Relaxed structures: Cmcm CaAg(001) on P21/c LaTaO4(100)

4 cells of CaAg(001) on 2 of LaTaO4(100), with [100] along [001]; the film is strained by −1.4% and −2.0% in the plane and +1.7% along its normal. The learned potential PET-MAD placed the film on the substrate, for up to three pairs of terminations. DFT then relaxed up to 6 Å on each side of the interface, with the rest of the substrate held and the rest of the film rigid, and the same atoms of each slab alone.

The interface (20 Ag, 20 Ca, 24 La, 96 O and 24 Ta atoms), relaxed in r2SCAN+rVV10:
184
Lattice="0 7.7989 0 -11.1223 0 0 0 0 46.08" pbc="T T F"
O -11.079 1.826 6.893
O -5.517 1.826 6.893
O -8.385 5.723 6.893
O -2.824 5.723 6.893
O -8.281 1.549 7.209
O -2.72 1.549 7.209
O -5.62 5.449 7.209
O -0.059 5.449 7.209
La -7.017 3.585 7.505
La -1.456 3.585 7.505
La -6.885 7.484 7.512
La -1.324 7.484 7.512
Ta -9.809 1.712 8.32
Ta -4.247 1.712 8.32
Ta -9.654 5.61 8.321
Ta -4.093 5.61 8.321
O -9.312 3.674 8.414
O -3.75 3.674 8.414
O -10.151 7.573 8.411
O -4.59 7.573 8.411
O -6.008 2.254 9.342
O -0.446 2.254 9.342
O -7.895 6.155 9.343
O -2.334 6.155 9.343
O -8.781 1.475 10.052
O -3.22 1.475 10.052
O -10.682 5.376 10.053
O -5.121 5.376 10.053
O -6.486 0.027 10.943
O -0.924 0.027 10.943
O -7.417 3.927 10.944
O -1.855 3.927 10.944
Ta -7.049 1.917 10.962
Ta -1.488 1.917 10.962
Ta -6.853 5.817 10.963
Ta -1.292 5.817 10.963
O -5.617 2.197 12.223
O -0.056 2.197 12.223
O -8.286 6.096 12.223
O -2.725 6.096 12.223
La -9.851 0.104 12.272
La -4.29 0.104 12.272
La -9.613 4.004 12.272
La -4.052 4.004 12.272
O -8.25 1.884 12.565
O -2.689 1.884 12.565
O -5.653 5.783 12.565
O -0.092 5.783 12.565
O -11.03 0.253 14.316
O -5.469 0.253 14.316
O -8.434 4.153 14.316
O -2.873 4.153 14.316
La -7.07 2.033 14.609
La -1.509 2.033 14.609
La -6.833 5.932 14.609
La -1.271 5.932 14.609
O -11.067 3.839 14.658
O -5.506 3.839 14.658
O -8.397 7.739 14.658
O -2.836 7.739 14.658
Ta -9.821 0.177 15.921
Ta -4.26 0.177 15.921
O -9.263 2.111 15.926
O -3.702 2.111 15.926
Ta -9.643 4.077 15.921
Ta -4.082 4.077 15.921
O -10.201 6.011 15.926
O -4.64 6.011 15.926
O -6.032 0.714 16.77
O -0.471 0.714 16.77
O -7.871 4.613 16.77
O -2.31 4.613 16.77
O -10.651 3.814 17.577
O -5.09 3.814 17.577
O -8.813 7.713 17.577
O -3.252 7.713 17.577
Ta -7.04 0.451 18.426
Ta -1.479 0.451 18.426
O -7.421 2.416 18.421
O -1.86 2.416 18.421
Ta -6.863 4.35 18.426
Ta -1.301 4.35 18.426
O -6.482 6.316 18.421
O -0.921 6.316 18.421
O -5.617 0.688 19.689
O -0.056 0.688 19.689
La -9.613 2.494 19.738
La -4.052 2.494 19.738
O -8.286 4.587 19.689
O -2.725 4.587 19.689
La -9.851 6.394 19.738
La -4.29 6.394 19.738
O -8.25 0.375 20.031
O -2.689 0.375 20.031
O -5.653 4.274 20.031
O -0.092 4.274 20.031
O -8.434 2.643 21.782
O -2.873 2.643 21.782
O -11.03 6.543 21.782
O -5.469 6.543 21.782
La -7.07 0.524 22.075
La -1.509 0.524 22.075
O -11.067 2.33 22.124
O -5.506 2.33 22.124
La -6.833 4.423 22.075
La -1.271 4.423 22.075
O -8.397 6.23 22.124
O -2.836 6.23 22.124
O -9.274 0.604 23.406
O -3.71 0.597 23.403
Ta -9.636 2.579 23.379
Ta -4.075 2.575 23.382
O -10.19 4.503 23.406
O -4.631 4.497 23.404
Ta -9.829 6.48 23.379
Ta -4.267 6.474 23.381
O -7.874 3.053 24.267
O -2.314 3.066 24.263
O -6.028 6.949 24.26
O -0.469 6.971 24.264
O -10.631 2.334 25.058
O -5.07 2.304 25.057
O -8.832 6.228 25.053
O -3.274 6.213 25.061
O -7.371 0.84 25.918
O -1.826 0.862 25.903
Ta -6.86 2.765 25.939
Ta -1.308 2.76 25.94
O -6.519 4.743 25.902
O -0.963 4.759 25.913
Ta -7.037 6.663 25.94
Ta -1.482 6.661 25.936
La -9.63 0.903 26.986
La -4.071 0.899 27.016
La -9.829 4.795 26.983
La -4.28 4.801 27.006
O -8.306 2.958 27.206
O -2.743 3.024 27.21
O -5.594 6.877 27.21
O -0.031 6.9 27.199
O -5.664 2.71 27.516
O -0.113 2.7 27.514
O -8.227 6.543 27.508
O -2.665 6.649 27.516
Ca -1.42 3.18 29.343
Ca -1.282 7.052 29.34
Ca -6.966 2.594 29.391
Ca -6.907 6.491 29.376
Ag -9.397 0.356 30.039
Ag -3.867 1.399 30.04
Ag -9.593 4.394 30.037
Ag -3.933 5.497 30.029
Ag -7.621 4.195 32.02
Ag -7.584 0.121 32.111
Ag -2.012 1.693 32.08
Ag -2.053 5.635 32.076
Ca -10.018 2.138 32.197
Ca -4.494 3.69 32.18
Ca -10.099 6.042 32.279
Ca -4.51 7.59 32.279
Ag -9.253 0.002 34.508
Ca -6.84 1.917 34.508
Ag -3.692 1.951 34.508
Ag -9.253 3.901 34.508
Ca -1.279 3.867 34.508
Ca -6.84 5.817 34.508
Ag -3.692 5.851 34.508
Ca -1.279 7.766 34.508
Ca -10.011 1.938 36.85
Ag -2.008 1.928 36.857
Ag -7.569 3.878 36.857
Ca -4.45 3.888 36.85
Ca -10.011 5.838 36.85
Ag -2.008 5.828 36.857
Ag -7.569 7.777 36.857
Ca -4.45 7.788 36.85
Ag -3.78 1.939 39.117
Ag -9.341 3.889 39.117
Ag -3.78 5.839 39.117
Ag -9.341 7.788 39.117
Ca -6.898 1.933 39.16
Ca -1.337 3.883 39.16
Ca -6.898 5.833 39.16
Ca -1.337 7.783 39.16

The strained slab of Cmcm CaAg(001) alone (20 Ag and 20 Ca atoms), relaxed in r2SCAN+rVV10:
40
Lattice="0 7.7989 0 -11.1223 0 0 0 0 22.4" pbc="T T F"
Ca -6.924 1.928 6.538
Ca -1.363 3.878 6.538
Ca -6.924 5.828 6.538
Ca -1.363 7.777 6.538
Ag -3.794 1.931 6.608
Ag -9.355 3.88 6.608
Ag -3.794 5.83 6.608
Ag -9.355 7.78 6.608
Ag -2.051 1.928 8.838
Ag -7.612 3.877 8.838
Ag -2.051 5.827 8.838
Ag -7.612 7.777 8.838
Ca -10.04 1.933 8.867
Ca -4.478 3.882 8.867
Ca -10.04 5.832 8.867
Ca -4.478 7.782 8.867
Ca -6.854 1.915 11.204
Ag -3.706 1.949 11.205
Ag -9.267 3.898 11.205
Ca -1.293 3.864 11.204
Ca -6.854 5.814 11.204
Ag -3.706 5.848 11.205
Ag -9.267 7.798 11.205
Ca -1.293 7.764 11.204
Ca -10.025 1.936 13.547
Ca -4.464 3.885 13.547
Ca -10.025 5.835 13.547
Ca -4.464 7.785 13.547
Ag -2.022 1.926 13.554
Ag -7.583 3.875 13.554
Ag -2.022 5.825 13.554
Ag -7.583 7.775 13.554
Ag -3.794 1.937 15.813
Ag -9.355 3.886 15.813
Ag -3.794 5.836 15.813
Ag -9.355 7.786 15.813
Ca -6.912 1.931 15.856
Ca -1.351 3.881 15.856
Ca -6.912 5.83 15.856
Ca -1.351 7.78 15.856
